Relaxed point defects in LaNi5 (P6/mmm)

Each is one defect in a periodic cell, named by the atoms that it adds and removes. Nearby atoms may have rearranged, and its site needn't be the most stable one. Unless it was free, the lattice is the bulk crystal's, which may come from another functional.

One La vacancy (La7Ni40, net moment 17.8 μB), relaxed in r2SCAN+rVV10:
47
Lattice="-2.4693 4.2769 -7.848 2.4693 -4.2769 -7.848 -4.9385 -8.5537 0" pbc="T T T"
Ni -3.697 -6.418 -13.699
Ni -1.241 -2.136 -13.699
La 0 0 -11.87
Ni -4.926 -5.696 -11.772
La -2.469 -4.277 -11.772
Ni -0.012 -2.858 -11.772
Ni -2.463 -7.125 -11.709
Ni -2.475 -1.429 -11.709
Ni -2.472 -8.581 -9.754
Ni -3.729 -6.404 -9.754
Ni -1.207 -6.4 -9.766
Ni -4.938 -4.27 -9.845
Ni -0.001 -4.284 -9.845
Ni -3.731 -2.154 -9.766
Ni -1.21 -2.15 -9.754
Ni 1.23 -2.131 -9.836
Ni -2.467 0.028 -9.754
Ni -1.23 2.131 -9.836
Ni -2.461 -10.305 -7.848
Ni -2.458 -7.122 -7.848
Ni -5.217 -5.532 -7.848
Ni 0.272 -5.545 -7.848
La -2.469 -4.277 -7.848
Ni -5.211 -3.008 -7.848
Ni 0.278 -3.022 -7.848
Ni -2.48 -1.432 -7.848
La 0 0 -7.848
Ni -2.478 1.752 -7.848
Ni -2.472 -8.581 -5.942
Ni -3.729 -6.404 -5.942
Ni -1.207 -6.4 -5.93
Ni -4.938 -4.27 -5.851
Ni -0.001 -4.284 -5.851
Ni -3.731 -2.154 -5.93
Ni -1.21 -2.15 -5.942
Ni 1.23 -2.131 -5.86
Ni -2.467 0.028 -5.942
Ni -1.23 2.131 -5.86
Ni -2.463 -7.125 -3.987
Ni -2.475 -1.429 -3.987
Ni -4.926 -5.696 -3.924
La -2.469 -4.277 -3.924
Ni -0.012 -2.858 -3.924
La 0 0 -3.826
Ni -3.697 -6.418 -1.997
Ni -1.241 -2.136 -1.997
La -2.469 -4.277 0

One Ni vacancy (La8Ni39, net moment 14 μB), relaxed in r2SCAN+rVV10:
47
Lattice="-2.4693 4.2769 -7.848 2.4693 -4.2769 -7.848 -4.9385 -8.5537 0" pbc="T T T"
Ni -3.709 -6.412 -13.722
Ni -1.23 -2.141 -13.739
Ni -2.47 -7.128 -11.772
Ni -4.943 -5.705 -11.78
La -2.465 -4.274 -11.768
Ni 0.001 -2.851 -11.764
Ni -2.465 -1.423 -11.772
La -0.003 -0.002 -11.772
Ni -3.697 -10.688 -9.816
Ni -2.469 -8.56 -9.822
Ni -3.711 -6.417 -9.807
Ni -1.229 -6.418 -9.81
Ni -4.944 -4.282 -9.807
Ni 0.005 -4.282 -9.805
Ni -3.704 -2.132 -9.81
Ni -1.236 -2.132 -9.805
Ni -2.469 0.006 -9.805
Ni -1.239 2.136 -9.8
La -2.47 -12.684 -7.848
La -4.812 -8.628 -7.848
La -0.129 -8.628 -7.848
Ni -2.469 -7.074 -7.848
Ni -4.975 -5.724 -7.848
Ni 0.037 -5.73 -7.848
La -2.469 -4.277 -7.848
Ni -4.892 -2.878 -7.848
Ni -0.047 -2.879 -7.848
Ni -2.474 -1.38 -7.848
Ni -2.472 1.424 -7.848
Ni -3.697 -10.688 -5.88
Ni -2.469 -8.56 -5.874
Ni -3.711 -6.417 -5.889
Ni -1.229 -6.418 -5.886
Ni -4.944 -4.282 -5.889
Ni 0.005 -4.282 -5.891
Ni -3.704 -2.132 -5.886
Ni -1.236 -2.132 -5.891
Ni -2.469 0.006 -5.891
Ni -1.239 2.136 -5.895
Ni -2.47 -7.128 -3.924
Ni -4.943 -5.705 -3.916
La -2.465 -4.274 -3.928
Ni 0.001 -2.851 -3.932
Ni -2.465 -1.423 -3.924
La -0.003 -0.002 -3.924
Ni -3.709 -6.412 -1.974
Ni -1.23 -2.141 -1.957
